Relaxed structures from a DFT study of HCl adsorbed on Ru(0001) precovered with 7.9 Cl per nm²

They can include metastable forms and reference structures, such as a clean host or a free molecule. Learned potentials proposed many of the starting structures, and made any amorphous part.

A slab (Cl9HRu64), relaxed in rev-vdW-DF2 with the first 32 atoms held:
74
Lattice="10.8425 0 0 -5.4212 9.3898 0 0 0 25" pbc="T T F"
Ru 0 1.565 6
Ru 2.711 1.565 6
Ru 5.421 1.565 6
Ru 8.132 1.565 6
Ru -1.355 3.912 6
Ru 1.355 3.912 6
Ru 4.066 3.912 6
Ru 6.777 3.912 6
Ru -2.711 6.26 6
Ru 0 6.26 6
Ru 2.711 6.26 6
Ru 5.421 6.26 6
Ru -4.066 8.607 6
Ru -1.355 8.607 6
Ru 1.355 8.607 6
Ru 4.066 8.607 6
Ru 1.355 0.783 8.138
Ru 4.066 0.783 8.138
Ru 6.777 0.783 8.138
Ru 9.487 0.783 8.138
Ru 0 3.13 8.138
Ru 2.711 3.13 8.138
Ru 5.421 3.13 8.138
Ru 8.132 3.13 8.138
Ru -1.355 5.477 8.138
Ru 1.355 5.477 8.138
Ru 4.066 5.477 8.138
Ru 6.777 5.477 8.138
Ru -2.711 7.825 8.138
Ru 0 7.825 8.138
Ru 2.711 7.825 8.138
Ru 5.421 7.825 8.138
Ru 0.003 1.554 10.26
Ru 2.712 1.56 10.262
Ru 5.413 1.566 10.274
Ru 8.146 1.567 10.27
Ru -1.361 3.912 10.27
Ru 1.373 3.921 10.286
Ru 4.066 3.899 10.271
Ru 6.777 3.909 10.271
Ru -2.711 6.248 10.269
Ru 0.002 6.257 10.275
Ru 2.706 6.266 10.276
Ru 5.433 6.265 10.27
Ru -4.07 8.609 10.263
Ru -1.335 8.614 10.288
Ru 1.361 8.594 10.274
Ru 4.06 8.6 10.271
Ru 1.36 0.785 12.302
Ru 6.758 0.767 12.293
Ru 9.513 0.791 12.319
Ru -0.024 3.106 12.295
Ru 5.435 3.138 12.316
Ru -1.349 5.479 12.313
Ru 4.047 5.464 12.294
Ru 6.778 5.47 12.344
Ru -2.74 7.808 12.297
Ru 2.745 7.845 12.348
Ru 5.441 7.836 12.324
Ru 4.061 0.799 12.377
Ru 2.728 3.115 12.357
Ru 8.125 3.13 12.354
Ru 1.35 5.491 12.371
Ru 0.015 7.807 12.358
Cl 5.586 0.168 14.302
Cl 2.421 1.364 14.344
Cl -1.124 2.284 14.296
Cl 6.554 3.765 14.34
Cl 2.928 4.743 14.297
Cl -4.005 7.258 14.297
Cl -0.288 6.085 14.353
Cl 3.146 8.063 14.637
H 4.731 8.981 16.091
Cl 0.115 0.057 17.003

A slab (Cl9HRu64), relaxed in rev-vdW-DF2 with the first 32 atoms held:
74
Lattice="10.8425 0 0 -5.4212 9.3898 0 0 0 25" pbc="T T F"
Ru 0 1.565 6
Ru 2.711 1.565 6
Ru 5.421 1.565 6
Ru 8.132 1.565 6
Ru -1.355 3.912 6
Ru 1.355 3.912 6
Ru 4.066 3.912 6
Ru 6.777 3.912 6
Ru -2.711 6.26 6
Ru 0 6.26 6
Ru 2.711 6.26 6
Ru 5.421 6.26 6
Ru -4.066 8.607 6
Ru -1.355 8.607 6
Ru 1.355 8.607 6
Ru 4.066 8.607 6
Ru 1.355 0.783 8.138
Ru 4.066 0.783 8.138
Ru 6.777 0.783 8.138
Ru 9.487 0.783 8.138
Ru 0 3.13 8.138
Ru 2.711 3.13 8.138
Ru 5.421 3.13 8.138
Ru 8.132 3.13 8.138
Ru -1.355 5.477 8.138
Ru 1.355 5.477 8.138
Ru 4.066 5.477 8.138
Ru 6.777 5.477 8.138
Ru -2.711 7.825 8.138
Ru 0 7.825 8.138
Ru 2.711 7.825 8.138
Ru 5.421 7.825 8.138
Ru -0.001 1.562 10.272
Ru 2.703 1.566 10.269
Ru 5.44 1.572 10.282
Ru 8.13 1.552 10.266
Ru -1.336 3.92 10.28
Ru 1.355 3.901 10.269
Ru 4.066 3.908 10.272
Ru 6.769 3.913 10.268
Ru 5.42 6.249 10.267
Ru -2.71 6.255 10.272
Ru -0.006 6.26 10.269
Ru 2.728 6.267 10.283
Ru -4.048 8.615 10.281
Ru -1.356 8.596 10.267
Ru 1.355 8.603 10.272
Ru 4.059 8.607 10.268
Ru 4.039 0.764 12.291
Ru 9.493 0.786 12.309
Ru 2.715 3.134 12.312
Ru 8.106 3.113 12.288
Ru 1.326 5.457 12.294
Ru 6.783 5.483 12.311
Ru 0.005 7.827 12.31
Ru 5.394 7.807 12.29
Ru 1.35 0.796 12.365
Ru 6.792 0.767 12.354
Ru 0.015 3.111 12.352
Ru 5.416 3.143 12.366
Ru -1.369 5.495 12.357
Ru 4.081 5.462 12.354
Ru -2.696 7.813 12.351
Ru 2.705 7.84 12.367
Cl 2.934 0.124 14.32
Cl -0.292 1.414 14.345
Cl 7.022 2.475 14.328
Cl 3.825 3.751 14.334
Cl -2.954 6.05 14.348
Cl 4.314 7.191 14.333
Cl 1.078 8.431 14.35
Cl 0.308 4.863 14.381
H 1.289 3.479 16.196
Cl 1.713 2.718 17.159

A slab (Cl9HRu64), relaxed in rev-vdW-DF2 with the first 32 atoms held:
74
Lattice="10.8425 0 0 -5.4212 9.3898 0 0 0 25" pbc="T T F"
Ru 0 1.565 6
Ru 2.711 1.565 6
Ru 5.421 1.565 6
Ru 8.132 1.565 6
Ru -1.355 3.912 6
Ru 1.355 3.912 6
Ru 4.066 3.912 6
Ru 6.777 3.912 6
Ru -2.711 6.26 6
Ru 0 6.26 6
Ru 2.711 6.26 6
Ru 5.421 6.26 6
Ru -4.066 8.607 6
Ru -1.355 8.607 6
Ru 1.355 8.607 6
Ru 4.066 8.607 6
Ru 1.355 0.783 8.138
Ru 4.066 0.783 8.138
Ru 6.777 0.783 8.138
Ru 9.487 0.783 8.138
Ru 0 3.13 8.138
Ru 2.711 3.13 8.138
Ru 5.421 3.13 8.138
Ru 8.132 3.13 8.138
Ru -1.355 5.477 8.138
Ru 1.355 5.477 8.138
Ru 4.066 5.477 8.138
Ru 6.777 5.477 8.138
Ru -2.711 7.825 8.138
Ru 0 7.825 8.138
Ru 2.711 7.825 8.138
Ru 5.421 7.825 8.138
Ru 0.019 1.572 10.282
Ru 2.71 1.552 10.267
Ru 5.421 1.561 10.272
Ru 8.125 1.565 10.268
Ru -1.356 3.909 10.271
Ru 1.347 3.913 10.269
Ru 4.085 3.92 10.281
Ru 6.776 3.9 10.267
Ru -0.001 6.248 10.267
Ru -2.692 6.268 10.283
Ru 2.712 6.255 10.273
Ru 5.415 6.26 10.268
Ru -4.066 8.602 10.271
Ru -1.362 8.608 10.269
Ru 1.374 8.614 10.281
Ru 4.066 8.595 10.266
Ru 4.073 0.787 12.311
Ru 9.46 0.763 12.29
Ru 2.686 3.112 12.288
Ru 5.437 3.111 12.35
Ru 8.137 3.134 12.309
Ru 1.362 5.482 12.311
Ru 6.75 5.459 12.289
Ru -0.026 7.807 12.29
Ru 5.427 7.828 12.309
Ru 1.37 0.768 12.353
Ru 6.772 0.796 12.364
Ru -0.005 3.143 12.367
Ru -1.339 5.461 12.353
Ru 4.058 5.493 12.362
Ru -2.716 7.841 12.368
Ru 2.726 7.809 12.351
Cl 8.368 0.135 14.327
Cl 5.145 1.413 14.348
Cl 1.571 2.47 14.312
Cl -1.638 3.748 14.35
Cl 2.447 6.076 14.35
Cl -1.109 7.186 14.33
Cl 5.701 4.857 14.361
Cl -4.34 8.42 14.351
H 4.251 4.019 16.243
Cl 3.538 3.585 17.233

A slab (Cl9HRu64), relaxed in rev-vdW-DF2 with the first 32 atoms held:
74
Lattice="10.8425 0 0 -5.4212 9.3898 0 0 0 25" pbc="T T F"
Ru 0 1.565 6
Ru 2.711 1.565 6
Ru 5.421 1.565 6
Ru 8.132 1.565 6
Ru -1.355 3.912 6
Ru 1.355 3.912 6
Ru 4.066 3.912 6
Ru 6.777 3.912 6
Ru -2.711 6.26 6
Ru 0 6.26 6
Ru 2.711 6.26 6
Ru 5.421 6.26 6
Ru -4.066 8.607 6
Ru -1.355 8.607 6
Ru 1.355 8.607 6
Ru 4.066 8.607 6
Ru 1.355 0.783 8.138
Ru 4.066 0.783 8.138
Ru 6.777 0.783 8.138
Ru 9.487 0.783 8.138
Ru 0 3.13 8.138
Ru 2.711 3.13 8.138
Ru 5.421 3.13 8.138
Ru 8.132 3.13 8.138
Ru -1.355 5.477 8.138
Ru 1.355 5.477 8.138
Ru 4.066 5.477 8.138
Ru 6.777 5.477 8.138
Ru -2.711 7.825 8.138
Ru 0 7.825 8.138
Ru 2.711 7.825 8.138
Ru 5.421 7.825 8.138
Ru -0.008 1.565 10.269
Ru 2.729 1.572 10.28
Ru 5.421 1.554 10.267
Ru 8.132 1.56 10.272
Ru -1.356 3.9 10.266
Ru 1.356 3.907 10.272
Ru 4.06 3.913 10.268
Ru 6.795 3.919 10.284
Ru 2.711 6.248 10.266
Ru -2.718 6.26 10.268
Ru 0.019 6.267 10.279
Ru 5.421 6.255 10.272
Ru -4.067 8.594 10.267
Ru -1.356 8.603 10.272
Ru 1.349 8.608 10.268
Ru 4.085 8.615 10.282
Ru 1.33 0.765 12.288
Ru 4.082 0.76 12.347
Ru 6.781 0.786 12.31
Ru 0.006 3.135 12.311
Ru 5.391 3.109 12.293
Ru -1.381 5.459 12.288
Ru 4.072 5.48 12.31
Ru -2.704 7.828 12.31
Ru 2.684 7.806 12.29
Ru 9.481 0.796 12.367
Ru 2.7 3.147 12.359
Ru 8.149 3.115 12.354
Ru 1.37 5.463 12.35
Ru 6.772 5.492 12.368
Ru -0.005 7.838 12.363
Ru 5.436 7.809 12.354
Cl 0.24 0.133 14.326
Cl 7.862 1.386 14.348
Cl 1.103 3.716 14.347
Cl -2.459 4.837 14.323
Cl 5.148 6.088 14.348
Cl 1.588 7.171 14.325
Cl -1.633 8.464 14.345
Cl 4.348 2.509 14.369
H 5.76 3.293 16.225
Cl 6.475 3.703 17.227

A slab (Cl9HRu64), relaxed in rev-vdW-DF2 with the first 32 atoms held:
74
Lattice="10.8425 0 0 -5.4212 9.3898 0 0 0 25" pbc="T T F"
Ru 0 1.565 6
Ru 2.711 1.565 6
Ru 5.421 1.565 6
Ru 8.132 1.565 6
Ru -1.355 3.912 6
Ru 1.355 3.912 6
Ru 4.066 3.912 6
Ru 6.777 3.912 6
Ru -2.711 6.26 6
Ru 0 6.26 6
Ru 2.711 6.26 6
Ru 5.421 6.26 6
Ru -4.066 8.607 6
Ru -1.355 8.607 6
Ru 1.355 8.607 6
Ru 4.066 8.607 6
Ru 1.355 0.783 8.138
Ru 4.066 0.783 8.138
Ru 6.777 0.783 8.138
Ru 9.487 0.783 8.138
Ru 0 3.13 8.138
Ru 2.711 3.13 8.138
Ru 5.421 3.13 8.138
Ru 8.132 3.13 8.138
Ru -1.355 5.477 8.138
Ru 1.355 5.477 8.138
Ru 4.066 5.477 8.138
Ru 6.777 5.477 8.138
Ru -2.711 7.825 8.138
Ru 0 7.825 8.138
Ru 2.711 7.825 8.138
Ru 5.421 7.825 8.138
Ru 0.01 1.565 10.273
Ru 2.716 1.563 10.296
Ru 5.419 1.56 10.271
Ru 8.138 1.571 10.261
Ru -1.343 3.906 10.266
Ru 1.361 3.905 10.273
Ru 4.055 3.912 10.288
Ru 6.787 3.912 10.262
Ru -2.704 6.252 10.262
Ru -0.002 6.252 10.261
Ru 2.715 6.265 10.276
Ru 5.421 6.261 10.27
Ru -4.071 8.618 10.288
Ru -1.352 8.612 10.271
Ru 1.366 8.601 10.273
Ru 4.064 8.602 10.276
Ru 6.782 0.764 12.295
Ru 9.497 0.775 12.301
Ru 5.474 3.131 12.314
Ru 8.109 3.139 12.322
Ru -0.042 3.155 12.342
Ru -1.374 5.494 12.323
Ru 1.369 5.474 12.301
Ru 4.074 5.492 12.343
Ru 6.767 5.484 12.293
Ru -2.685 7.78 12.314
Ru 0.019 7.831 12.296
Ru 5.414 7.813 12.343
Ru 1.337 0.785 12.368
Ru 4.098 0.765 12.356
Ru 2.701 3.146 12.368
Ru 2.714 7.824 12.361
Cl 10.69 0.142 14.289
Cl 2.78 1.526 14.294
Cl 2.519 4.759 14.289
Cl 0.174 9.293 14.288
Cl 6.753 3.021 14.373
Cl 5.588 6.171 14.392
Cl -1.944 6.732 14.373
Cl -0.471 3.409 14.605
Cl 2.687 7.841 14.938
H 3.832 7.186 15.064
